Relaxed crystal structures

Cu5Si (R32), relaxed in r2SCAN:
{"group": "R32", "cell": {"a": 4.396, "c": 12.38}, "sites": [["Si", "3a", 0, 0, 0], ["Cu", "6c", 0, 0, 0.3344], ["Cu", "9e", 0.3371, 0, 0.5]]}
